Relaxed structures: P42/mnm MgF2(100) on P-3m1 CaMg2N2(0001)

4 cells of MgF2(100) on 5 of CaMg2N2(0001), with [001] along [1-100]; the film is strained by +0.8% and −4.0% in the plane and +2.3% along its normal. The learned potential PET-MAD placed the film on the substrate, for up to three pairs of terminations. DFT then relaxed up to 6 Å on each side of the interface, with the rest of the substrate held and the rest of the film rigid, and the same atoms of each slab alone.

The interface (15 Ca, 64 F, 62 Mg and 30 N atoms), relaxed in r2SCAN+rVV10:
171
Lattice="0 6.1023 0 -8.8079 -3.0511 0 0 0 50.4" pbc="T T F"
Mg -7.046 -2.032 6.744
Mg -5.285 1.019 6.744
Mg -1.761 1.019 6.744
Mg -3.523 4.07 6.744
Mg 0 4.07 6.744
N -5.284 -1.016 7.335
N -7.046 2.035 7.335
N -3.522 2.035 7.335
N 0.001 2.035 7.335
N -1.761 5.086 7.335
Ca -8.801 -3.047 8.937
Ca -7.04 0.004 8.937
Ca -3.517 0.004 8.937
Ca -5.278 3.055 8.937
Ca -1.755 3.055 8.937
N -7.045 -2.034 10.563
N -8.807 1.017 10.563
N -5.284 1.017 10.563
N -1.761 1.017 10.563
N -3.522 4.068 10.563
Mg -5.284 -1.017 11.108
Mg -7.046 2.034 11.108
Mg -3.522 2.034 11.108
Mg 0.001 2.034 11.108
Mg -1.761 5.085 11.108
Mg -7.046 -2.034 12.797
Mg -5.285 1.017 12.797
Mg -1.762 1.017 12.797
Mg -3.523 4.068 12.797
Mg 0 4.068 12.797
N -5.285 -1.017 13.355
N -7.046 2.034 13.355
N -3.523 2.034 13.355
N 0 2.034 13.355
N -1.762 5.085 13.355
Ca -7.046 0 14.972
Ca -3.523 0 14.972
Ca 0 0 14.972
Ca -5.285 3.051 14.972
Ca -1.762 3.051 14.972
N -7.046 -2.034 16.588
N -5.285 1.017 16.588
N -1.762 1.017 16.588
N -3.523 4.068 16.588
N 0 4.068 16.588
Mg -5.285 -1.017 17.147
Mg -7.046 2.034 17.147
Mg -3.523 2.034 17.147
Mg 0 2.034 17.147
Mg -1.762 5.085 17.147
Mg -5.277 1.022 18.848
Mg -3.545 4.071 18.833
Mg -7.048 -2.035 18.853
Mg -8.803 1.019 18.852
Mg -1.763 0.999 18.852
N -5.297 -1.011 19.404
N -7.049 2.026 19.421
N -3.518 2.043 19.388
N -0.002 2.041 19.425
N -1.764 5.061 19.404
Ca -8.8 -2.974 21.045
Ca -6.979 -0.013 21.031
Ca -3.507 -0.031 21.033
Ca -1.846 3.017 20.951
Ca -5.328 3.032 21.052
N -1.761 1.011 22.406
N -7.089 -2.031 22.534
N -5.245 1.02 22.581
N -3.536 4.066 22.645
Mg -5.343 -1.004 23.216
Mg -3.456 2.03 23.151
Mg -0.071 2.002 23.269
Mg -1.828 5.168 23.346
Mg -6.94 2.092 23.421
N -8.766 1.039 23.452
F -1.303 2.103 25.104
F -5.728 -0.863 25.168
F -5.955 2.292 25.278
F -1.702 5.42 25.343
Mg -0.444 3.841 25.539
Mg -5.078 0.719 26.072
Mg -0.643 0.711 26.206
Mg -4.994 3.755 26.16
F -8.324 -0.817 26.789
F -8.379 2.23 26.774
F -3.961 2.197 26.793
F -4.036 -0.781 26.918
F -1.83 3.746 27.517
F -6.244 0.716 27.596
F -6.225 3.753 27.632
F -1.804 0.725 27.691
Mg -7.23 -0.809 28.411
Mg -2.763 -0.841 28.403
Mg -7.24 2.226 28.405
Mg -2.771 2.262 28.411
F -8.184 -2.345 29.246
F -8.163 0.71 29.275
F -3.75 0.718 29.269
F -3.759 3.756 29.258
F -5.965 -0.816 29.917
F -5.968 2.236 29.915
F -1.549 2.245 29.936
F -1.548 5.278 29.93
Mg -5.016 0.71 30.779
Mg -0.612 0.71 30.779
Mg -5.016 3.761 30.779
Mg -0.612 3.761 30.779
F -8.517 -0.819 31.667
F -4.113 -0.819 31.667
F -8.517 2.232 31.667
F -4.113 2.232 31.667
F -6.315 0.712 32.236
F -1.911 0.712 32.236
F -6.315 3.763 32.236
F -1.911 3.763 32.236
Mg -7.218 -0.812 33.123
Mg -2.814 -0.812 33.123
Mg -7.218 2.239 33.123
Mg -2.814 2.239 33.123
F -8.121 -2.335 34.013
F -8.121 0.716 34.013
F -3.717 0.716 34.013
F -3.717 3.767 34.013
F -5.92 -0.814 34.58
F -5.92 2.237 34.58
F -1.516 2.237 34.58
F -1.516 5.288 34.58
Mg -5.016 0.71 35.469
Mg -0.612 0.71 35.469
Mg -5.016 3.761 35.469
Mg -0.612 3.761 35.469
F -8.517 -0.819 36.358
F -4.113 -0.819 36.358
F -8.517 2.232 36.358
F -4.113 2.232 36.358
F -6.315 0.712 36.926
F -1.911 0.712 36.926
F -6.315 3.763 36.926
F -1.911 3.763 36.926
Mg -7.218 -0.812 37.813
Mg -2.814 -0.812 37.813
Mg -7.218 2.239 37.813
Mg -2.814 2.239 37.813
F -8.149 -2.339 38.685
F -8.149 0.712 38.685
F -3.745 0.713 38.685
F -3.745 3.764 38.685
F -5.951 -0.813 39.312
F -5.951 2.238 39.312
F -1.547 2.238 39.312
F -1.547 5.289 39.312
Mg -5.014 0.712 40.175
Mg -0.61 0.712 40.175
Mg -5.014 3.764 40.175
Mg -0.61 3.764 40.175
F -8.453 -0.813 41.018
F -4.049 -0.814 41.018
F -8.453 2.238 41.018
F -4.049 2.238 41.018
F -6.202 0.713 41.736
F -1.798 0.713 41.736
F -6.202 3.764 41.736
F -1.798 3.764 41.736
Mg -7.275 -0.814 42.56
Mg -2.871 -0.814 42.56
Mg -7.275 2.238 42.56
Mg -2.871 2.238 42.56
F -7.92 -2.34 43.511
F -7.92 0.711 43.511
F -3.516 0.711 43.511
F -3.516 3.763 43.511

The strained slab of P42/mnm MgF2(100) alone (64 F and 32 Mg atoms), relaxed in r2SCAN+rVV10:
96
Lattice="0 6.1023 0 -8.8079 -3.0511 0 0 0 32" pbc="T T F"
F -5.763 -0.841 6.802
F -5.763 2.21 6.802
F -1.359 2.21 6.802
F -1.359 5.261 6.802
Mg -5.107 0.685 7.735
Mg -0.703 0.684 7.735
Mg -5.107 3.736 7.735
Mg -0.703 3.736 7.735
F -8.437 -0.841 8.559
F -4.033 -0.841 8.559
F -8.437 2.21 8.559
F -4.033 2.21 8.559
F -6.283 0.685 9.276
F -1.879 0.685 9.276
F -6.283 3.736 9.276
F -1.879 3.736 9.276
Mg -7.247 -0.841 10.115
Mg -2.843 -0.841 10.115
Mg -7.247 2.21 10.115
Mg -2.843 2.21 10.115
F -8.184 -2.366 10.982
F -8.184 0.685 10.982
F -3.78 0.685 10.982
F -3.78 3.736 10.982
F -5.981 -0.84 11.612
F -5.981 2.211 11.612
F -1.577 2.211 11.612
F -1.577 5.262 11.612
Mg -5.051 0.685 12.483
Mg -0.647 0.685 12.483
Mg -5.051 3.736 12.483
Mg -0.647 3.736 12.483
F -8.551 -0.844 13.371
F -4.147 -0.844 13.371
F -8.551 2.208 13.371
F -4.147 2.208 13.371
F -6.35 0.688 13.94
F -1.946 0.688 13.94
F -6.35 3.739 13.94
F -1.946 3.739 13.94
Mg -7.253 -0.836 14.827
Mg -2.849 -0.837 14.827
Mg -7.253 2.215 14.827
Mg -2.849 2.215 14.827
F -8.155 -2.36 15.717
F -8.155 0.691 15.717
F -3.751 0.691 15.717
F -3.751 3.743 15.717
F -5.954 -0.839 16.283
F -5.954 2.213 16.283
F -1.55 2.213 16.283
F -1.55 5.264 16.283
Mg -5.051 0.685 17.173
Mg -0.647 0.685 17.173
Mg -5.051 3.736 17.173
Mg -0.647 3.736 17.173
F -8.551 -0.844 18.061
F -4.147 -0.844 18.061
F -8.551 2.208 18.061
F -4.147 2.208 18.061
F -6.35 0.688 18.63
F -1.946 0.688 18.63
F -6.35 3.739 18.63
F -1.946 3.739 18.63
Mg -7.253 -0.836 19.517
Mg -2.849 -0.837 19.517
Mg -7.253 2.215 19.517
Mg -2.849 2.215 19.517
F -8.184 -2.363 20.389
F -8.184 0.688 20.389
F -3.78 0.688 20.389
F -3.78 3.739 20.389
F -5.985 -0.838 21.015
F -5.985 2.213 21.015
F -1.581 2.214 21.015
F -1.581 5.265 21.015
Mg -5.048 0.688 21.879
Mg -0.644 0.688 21.879
Mg -5.048 3.739 21.879
Mg -0.644 3.739 21.879
F -8.487 -0.838 22.722
F -4.083 -0.838 22.722
F -8.487 2.213 22.722
F -4.083 2.213 22.722
F -6.237 0.689 23.44
F -1.833 0.689 23.44
F -6.237 3.74 23.44
F -1.833 3.74 23.44
Mg -7.309 -0.838 24.264
Mg -2.905 -0.838 24.264
Mg -7.309 2.213 24.264
Mg -2.905 2.213 24.264
F -7.954 -2.364 25.215
F -7.954 0.687 25.215
F -3.55 0.687 25.215
F -3.55 3.738 25.215
